Relaxed structures: R-3m RbSmS2(0001) on F-43m GaAs(111)A

4 cells of RbSmS2(0001) on 4 of GaAs(111)A, with [11-20] along [10-1]; the film is strained by −3.5% and −3.5% in the plane and +2.1% along its normal. The learned potential PET-MAD placed the film on the substrate, for up to three pairs of terminations. DFT then relaxed up to 6 Å on each side of the interface, with the rest of the substrate held and the rest of the film rigid, and the same atoms of each slab alone.

The interface (28 As, 28 Ga, 12 Rb, 24 S and 12 Sm atoms), relaxed in r2SCAN+rVV10:
104
Lattice="7.9899 0 0 3.9949 6.9194 0 0 0 60.48" pbc="T T F"
Ga 7.988 0.003 6.999
As 3.997 2.302 7.864
As 7.989 2.205 8.289
As 5.909 5.815 8.278
As 10.079 5.814 8.284
Ga 3.997 0.145 8.946
Ga 2.13 3.381 8.941
Ga 5.86 3.387 8.946
Ga 4.004 6.919 9.507
As 5.996 3.461 11.474
As 9.984 3.462 11.471
As 7.991 6.913 11.473
As 3.994 6.918 11.81
Ga 1.998 1.153 12.363
Ga 5.992 1.153 12.363
Ga 3.995 4.613 12.363
Ga 7.99 4.613 12.363
As 1.998 1.153 14.809
As 5.992 1.153 14.809
As 3.995 4.613 14.809
As 7.99 4.613 14.809
Ga 3.995 2.307 15.624
Ga 7.99 2.307 15.624
Ga 5.992 5.766 15.624
Ga 9.987 5.766 15.624
As 3.995 2.307 18.071
As 7.99 2.307 18.071
As 5.992 5.766 18.071
As 9.987 5.766 18.071
Ga 0 0 18.886
Ga 3.995 0 18.886
Ga 1.998 3.46 18.886
Ga 5.992 3.46 18.886
As 0 0 21.333
As 3.995 0 21.333
As 1.998 3.46 21.333
As 5.992 3.46 21.333
Ga 1.998 1.153 22.148
Ga 5.992 1.153 22.148
Ga 3.995 4.613 22.148
Ga 7.99 4.613 22.148
As 1.995 1.153 24.601
As 6.009 1.157 24.6
As 4.005 4.614 24.594
As 8.002 4.615 24.613
Ga 4.001 2.304 25.393
Ga 5.993 5.769 25.438
Ga 10.011 5.774 25.441
Ga 7.997 2.306 25.465
As 3.993 2.29 27.914
As 5.747 5.906 27.922
As 10.295 5.934 27.924
As 7.988 2.078 27.965
Ga 8.015 6.696 27.957
Ga 6.127 3.567 28.065
Ga 9.858 3.585 28.067
Rb 1.971 0.917 30.93
Rb 6.067 0.918 30.935
S 2.02 3.24 32.978
S 6.029 3.24 32.979
S 4.022 6.688 33.014
S 8.016 6.692 32.972
Sm 4.023 2.1 34.532
Sm 6.024 5.524 34.53
Sm 10.011 5.524 34.53
Sm 8.018 2.099 34.554
S 2.032 0.922 36.109
S 6.015 0.922 36.109
S 4.023 4.394 36.111
S 8.019 4.398 36.121
Rb 2.026 3.236 38.44
Rb 6.021 3.236 38.44
Rb 4.024 6.695 38.44
Rb 8.018 6.695 38.44
S 4.023 2.081 40.783
S 8.018 2.081 40.783
S 6.02 5.541 40.783
S 10.015 5.541 40.783
Sm 2.026 0.93 42.337
Sm 6.021 0.93 42.337
Sm 4.024 4.389 42.337
Sm 8.019 4.389 42.337
S 2.026 3.236 43.891
S 6.021 3.236 43.891
S 4.024 6.696 43.891
S 8.019 6.696 43.891
Rb 4.024 2.082 46.231
Rb 8.018 2.082 46.231
Rb 6.021 5.542 46.231
Rb 10.016 5.542 46.231
S 2.024 0.943 48.557
S 6.019 0.943 48.557
S 4.021 4.376 48.556
S 8.016 4.376 48.556
Sm 4.02 6.676 50.046
Sm 8.015 6.676 50.046
Sm 2.022 3.251 50.077
Sm 6.017 3.251 50.077
S 6.021 5.545 51.539
S 10.016 5.545 51.539
S 4.022 2.08 51.559
S 8.017 2.08 51.559
Rb 2.025 0.908 53.621
Rb 6.02 0.908 53.621

The strained slab of R-3m RbSmS2(0001) alone (12 Rb, 24 S and 12 Sm atoms), relaxed in r2SCAN+rVV10:
48
Lattice="7.9899 0 0 3.9949 6.9194 0 0 0 35.84" pbc="T T F"
Rb 2.031 0.95 6.557
Rb 6.029 0.949 6.557
S 2.03 3.234 8.578
S 6.026 3.234 8.578
S 4.029 6.696 8.559
S 8.024 6.696 8.559
Sm 4.029 2.099 10.148
Sm 8.024 2.099 10.148
Sm 6.027 5.523 10.119
Sm 10.022 5.523 10.118
S 2.033 0.915 11.697
S 6.027 0.915 11.697
S 4.031 4.403 11.696
S 8.026 4.403 11.696
Rb 2.032 3.236 14.026
Rb 6.027 3.236 14.026
Rb 4.03 6.695 14.026
Rb 8.025 6.695 14.026
S 4.029 2.081 16.369
S 8.024 2.081 16.369
S 6.027 5.541 16.369
S 10.022 5.541 16.369
Sm 2.033 0.93 17.922
Sm 6.028 0.93 17.922
Sm 4.03 4.389 17.922
Sm 8.025 4.389 17.922
S 2.033 3.236 19.477
S 6.028 3.236 19.477
S 4.03 6.696 19.477
S 8.025 6.696 19.477
Rb 4.03 2.082 21.816
Rb 8.025 2.082 21.816
Rb 6.027 5.542 21.816
Rb 10.022 5.542 21.816
S 2.03 0.943 24.142
S 6.025 0.943 24.142
S 4.027 4.376 24.142
S 8.022 4.376 24.142
Sm 4.026 6.676 25.631
Sm 8.021 6.676 25.631
Sm 2.029 3.251 25.663
Sm 6.024 3.251 25.663
S 4.028 2.08 27.145
S 8.023 2.08 27.145
S 6.027 5.545 27.125
S 10.022 5.545 27.125
Rb 2.032 0.908 29.207
Rb 6.027 0.908 29.207

The interface (28 As, 28 Ga, 12 Rb, 24 S and 12 Sm atoms), relaxed in r2SCAN+rVV10:
104
Lattice="7.9899 0 0 3.9949 6.9194 0 0 0 60.48" pbc="T T F"
As 4.051 2.331 7.289
As 7.944 2.33 7.291
As 5.997 5.704 7.286
Ga 0.418 0.232 8.387
Ga 3.59 0.231 8.384
Ga 2.004 2.982 8.384
Ga 5.997 3.459 8.366
As 5.994 3.458 10.819
As 9.989 3.481 10.794
As 8.008 6.909 10.797
As 11.969 6.908 10.797
Ga 1.998 1.155 11.621
Ga 5.993 1.17 11.617
Ga 4.011 4.605 11.618
Ga 7.975 4.605 11.617
As 1.998 1.153 14.075
As 5.992 1.153 14.075
As 3.995 4.613 14.075
As 7.99 4.613 14.075
Ga 3.995 2.307 14.891
Ga 7.99 2.307 14.891
Ga 5.992 5.766 14.891
Ga 9.987 5.766 14.891
As 3.995 2.307 17.337
As 7.99 2.307 17.337
As 5.992 5.766 17.337
As 9.987 5.766 17.337
Ga 0 0 18.152
Ga 3.995 0 18.152
Ga 1.998 3.46 18.152
Ga 5.992 3.46 18.152
As 0 0 20.599
As 3.995 0 20.599
As 1.998 3.46 20.599
As 5.992 3.46 20.599
Ga 1.998 1.153 21.414
Ga 5.992 1.153 21.414
Ga 3.995 4.613 21.414
Ga 7.99 4.613 21.414
As 1.998 1.153 23.861
As 5.992 1.153 23.861
As 3.995 4.613 23.861
As 7.99 4.613 23.861
Ga 9.995 5.777 24.633
Ga 3.993 2.3 24.671
Ga 8.001 2.297 24.709
Ga 5.981 5.765 24.722
As 9.965 5.935 27.056
As 3.961 2.176 27.16
As 7.978 2.207 27.246
As 6.102 5.892 27.199
Ga 5.933 3.534 27.256
Ga 9.986 3.597 27.356
Ga 3.994 6.694 28.275
Ga 8.156 6.857 28.605
As 10.568 6.305 30.266
Rb 3.034 2.336 30.555
Rb 7.079 4.32 30.561
S 11.144 6.719 32.513
S 7.114 6.749 32.727
S 5.089 3.227 32.765
S 9.094 3.249 32.784
Sm 5.137 5.547 34.214
Sm 9.088 5.561 34.221
Sm 3.105 2.093 34.346
Sm 7.098 2.116 34.252
S 1.072 0.913 35.828
S 5.136 0.923 35.839
S 7.108 4.409 35.8
S 3.114 4.452 35.819
Rb 5.105 3.25 38.156
Rb 9.1 3.25 38.156
Rb 7.102 6.71 38.156
Rb 11.097 6.71 38.156
S 3.107 2.096 40.499
S 7.102 2.096 40.499
S 5.104 5.555 40.499
S 9.099 5.555 40.499
Sm 1.11 0.944 42.053
Sm 5.105 0.944 42.053
Sm 3.108 4.404 42.053
Sm 7.103 4.404 42.053
S 5.105 3.251 43.607
S 9.1 3.251 43.607
S 7.103 6.711 43.607
S 11.098 6.711 43.607
Rb 3.107 2.097 45.947
Rb 7.102 2.097 45.947
Rb 5.105 5.556 45.947
Rb 9.1 5.556 45.947
S 1.108 0.93 48.272
S 5.103 0.93 48.272
S 3.105 4.417 48.273
S 7.1 4.417 48.273
Sm 5.101 3.231 49.762
Sm 9.096 3.231 49.762
Sm 7.099 6.725 49.794
Sm 11.094 6.725 49.794
S 3.108 2.099 51.255
S 7.102 2.099 51.255
S 5.103 5.554 51.275
S 9.098 5.554 51.275
Rb 3.107 4.382 53.337
Rb 7.102 4.382 53.337
